Relaxed surfaces of Rb2CuF5 (Pnma)

Miller indices refer to the conventional cell with roughly a = 7.5 Å, b = 5.7 Å, c = 11.9 Å. A slab's termination, or an adsorbate's site, needn't be the most stable one. Unless it was free, the lattice is the bulk crystal's, which may come from another functional.

A (211) slab (16 Cu, 80 F and 32 Rb atoms, net moment 1 μB), relaxed in r2SCAN with the first 64 atoms held:
128
Lattice="13.2166 0 0 -4.9243 12.6866 0 0 0 29.9909" pbc="T T F"
Rb 9.61 2.102 12.224
Rb 3.87 6.472 12.279
Cu 6.561 0.192 12.379
F 6.608 2.169 12.378
Cu 6.656 4.146 12.378
F 6.702 6.009 12.374
Rb 0.54 8.345 12.363
F -2.462 8.512 12.378
Rb 7.753 8.68 12.393
F 1.591 11.015 12.382
Rb 3.607 2.236 12.533
Rb 4.423 10.553 12.477
F 0.093 5.548 13.014
F 1.414 0.512 13.13
F 11.965 0.753 13.158
Rb 10.478 5.604 13.483
Cu 8.245 12.062 13.511
F 8.022 0.189 13.578
F 8.023 4.051 13.629
F 5.357 0.292 13.798
F -1.048 10.294 13.768
F 5.377 4.256 13.883
F -3.693 10.599 13.883
F 5.398 8.22 13.968
F 6.878 10.905 13.998
F 2.732 4.462 14.136
F 2.732 8.323 14.188
Rb 0.276 2.908 14.283
Cu -2.414 9.137 14.254
F -1.21 7.759 14.607
F 9.341 8 14.635
F 10.661 2.964 14.752
Rb 7.148 6.276 15.233
Rb 1.408 10.646 15.288
F 0 0 15.387
Rb 10.215 0.168 15.402
F 4.053 2.503 15.391
Cu 4.098 4.366 15.388
F 4.146 6.343 15.387
Cu 4.194 8.321 15.387
F 4.24 10.184 15.383
Rb -1.923 12.519 15.372
Rb 6.885 2.04 15.486
Rb 1.144 6.411 15.542
F -2.369 9.723 16.023
F -1.048 4.686 16.139
F 9.503 4.928 16.167
Cu 10.707 3.55 16.52
Rb 8.016 9.778 16.492
F 5.56 4.364 16.587
F 5.561 8.225 16.638
F 1.415 1.782 16.777
F 2.895 4.467 16.807
F 11.986 2.087 16.892
F 2.915 8.43 16.892
F 9.34 2.393 17.007
F 2.936 12.394 16.977
F 0.27 8.636 17.145
F 0.27 12.497 17.197
Cu 0.048 0.625 17.263
Rb -2.186 7.082 17.292
F -3.673 11.933 17.616
F 6.879 12.175 17.644
F 8.199 7.138 17.761
F 10.651 0.002 8.147
F 7.801 0.131 8.218
F 5.381 8.212 8.179
F 2.732 8.474 8.227
Rb 0.404 6.993 8.517
F -2.455 7.231 8.705
Rb 6.964 10.501 9.176
Cu 9.268 0.058 9.377
Rb 6.532 2.166 9.446
F -0.166 4.409 9.437
Rb 10.314 4.535 9.401
Cu 4.099 8.559 9.411
F 4.214 10.845 9.444
F 9.347 1.949 9.454
Rb 1.467 10.766 9.455
Rb 6.921 6.369 9.649
F -0.991 9.033 10.096
F 9.499 9.247 10.076
Cu -2.475 7.897 10.45
Rb -0.455 1.468 10.548
F 5.458 8.485 10.676
F 5.616 12.589 10.747
F 1.465 6.066 10.811
F 2.88 8.716 10.759
F 7.835 0.157 10.896
F 7.877 4.071 10.929
F -1.211 6.467 10.901
F 9.346 6.74 10.903
F 5.16 0.271 11.075
F 5.254 4.16 11.108
Cu 0.057 4.921 11.253
Rb -2.143 11.24 11.465
F 1.182 3.462 11.577
F -1.464 3.828 11.653
F 8.249 11.493 11.693
F 6.603 1.712 18.302
Rb 3.861 1.995 18.262
F 1.707 10.514 18.33
F 10.739 4.139 18.378
F 1.583 6.679 18.373
Cu 1.613 8.553 18.433
Rb 4.66 10.41 18.442
Cu 1.731 12.509 18.41
Rb 0.467 4.055 18.528
Rb 7.804 4.224 18.538
Rb 4.436 6.46 18.484
Rb -1.319 10.575 18.648
F 0.134 1.249 18.989
Rb 10.502 1.343 19.547
F 7.241 9.052 19.523
Cu 8.278 7.612 19.648
F 3.073 8.525 19.563
F 9.76 8.632 19.577
F 3.161 12.485 19.559
F -1.181 5.963 19.729
F 0.425 12.539 19.715
F 0.352 8.701 19.78
F 9.378 6.17 19.95
F 6.862 6.597 20.01
Cu 10.766 4.754 20.335
F -1.193 3.452 20.617
F 9.384 3.595 20.636
Rb -1.298 7.785 21.633
F 10.846 5.41 22.041

A (212) slab (16 Cu, 80 F and 32 Rb atoms, net moment 2 μB), relaxed in r2SCAN with the first 54 atoms held:
128
Lattice="13.6087 0 0 -4.044 13.4468 0 0 0 28.7535" pbc="T T F"
Rb 1.242 2.672 12.218
Rb -1.433 11.923 12.403
F 8.861 0.532 12.513
F 3.688 1.134 12.532
Rb 8.047 3.266 12.528
Cu 5.347 12.165 12.488
F 5.931 10.406 12.583
F -0.867 4.564 12.672
Rb 4.193 5.056 12.679
Cu 11.022 5.264 12.829
F 9.196 6.004 12.998
F 7.174 12.728 12.998
Cu 7.369 6.745 13.168
Rb 0.589 6.953 13.318
F 5.649 7.444 13.325
F 12.46 1.603 13.413
Rb 10.344 8.742 13.469
F 1.095 10.874 13.464
F 9.531 11.477 13.483
Cu 9 13.291 13.509
Rb 6.215 0.086 13.593
Rb 3.54 9.337 13.779
F 1.155 0.373 13.992
F 10.492 3.888 13.969
F 5.655 2.897 14.089
F 11.552 6.322 14.302
F 6.804 5.285 14.377
F 4.782 12.009 14.377
F 2.056 4.248 14.452
F 7.953 7.673 14.665
F 3.117 6.683 14.785
F -1.155 10.198 14.761
Rb 10.069 1.233 14.975
Rb 7.393 10.485 15.16
Cu 0.565 10.726 15.245
Rb 3.264 1.828 15.285
F 1.149 8.968 15.34
F 0.034 12.54 15.27
F 8.47 13.143 15.289
F 7.959 3.126 15.429
Rb -0.589 3.617 15.436
Cu 6.239 3.825 15.586
F 4.413 4.566 15.755
F 2.391 11.289 15.755
Cu 2.587 5.307 15.925
Rb 9.415 5.515 16.075
F 0.867 6.006 16.082
F 7.677 0.164 16.17
Rb 5.562 7.304 16.226
F 9.921 9.436 16.221
F 4.748 10.038 16.24
Cu 4.217 11.852 16.266
Rb -2.611 12.094 16.35
Rb -1.242 7.899 16.536
F 1.239 0.621 7.972
Rb -0.788 12.228 8.297
Rb 2.638 3.297 8.474
F 1.605 5.836 8.565
F 4.729 1.23 8.917
F -2.042 7.187 9.016
F 2.77 8.3 9.197
F 8.429 13.336 9.195
F -0.872 9.685 9.387
Cu 0.582 0.362 9.685
Rb -0.698 4.923 9.735
F 0.089 2.189 9.813
F -2.948 12.031 9.773
Rb 3.29 13.33 9.786
F 3.914 6.001 9.924
Rb 9.144 6.566 10.094
Cu 2.211 6.74 10.078
F 2.404 0.803 10.297
F 0.335 7.464 10.363
Cu -1.462 8.263 10.416
F 10.412 8.951 10.636
Rb 5.253 8.233 10.663
F 5.835 12.357 10.689
F 0.705 12.798 10.726
Cu 4.287 1.232 10.762
F 3.813 3.022 10.787
Rb 1.441 10.049 10.844
Rb 8.385 10.94 10.837
Rb 11.186 1.502 10.984
F 1.657 5.268 11.148
F 6.067 1.646 11.248
F 10.422 4.305 11.292
F 13.567 0.061 11.62
F 11.53 6.719 11.644
F 6.885 5.721 11.678
F 2.746 7.663 11.701
F 3.64 11.61 11.939
F 7.875 8.132 12.005
F -0.909 9.12 11.979
F 5.917 12.478 16.736
F 0.921 1.37 16.781
F 5.724 2.444 16.752
F 10.666 2.956 17.129
F 2.066 3.831 17.084
F 6.766 4.829 17.087
F 0.036 10.509 17.104
F 3.173 6.253 17.462
F 11.733 5.153 17.66
F 7.666 8.915 17.666
Rb 2.555 9.163 17.862
Rb 1.119 13.071 17.889
Rb 12.158 0.278 18.036
Rb 8.147 1.986 18.032
F 9.837 7.475 18.024
Cu 9.442 9.252 17.968
F 3.672 11.782 18.026
F 3.209 1.638 18.149
Cu 1.458 2.301 18.322
F -0.296 3.049 18.304
F 9.086 11.04 18.397
F -2.344 9.632 18.481
Cu 11.248 3.75 18.625
Rb 4.415 4.044 18.674
F 0.072 8.448 18.889
F -1.17 11.971 18.871
Cu -0.544 10.22 19.049
Rb 0.527 5.685 19.119
F 0.864 0.908 19.403
F 10.575 2.392 19.518
F 1.138 10.819 19.509
F 1.99 3.429 19.717
F 11.655 4.584 20.084
Rb -3.024 11.974 20.678
F -1.125 10.092 20.784
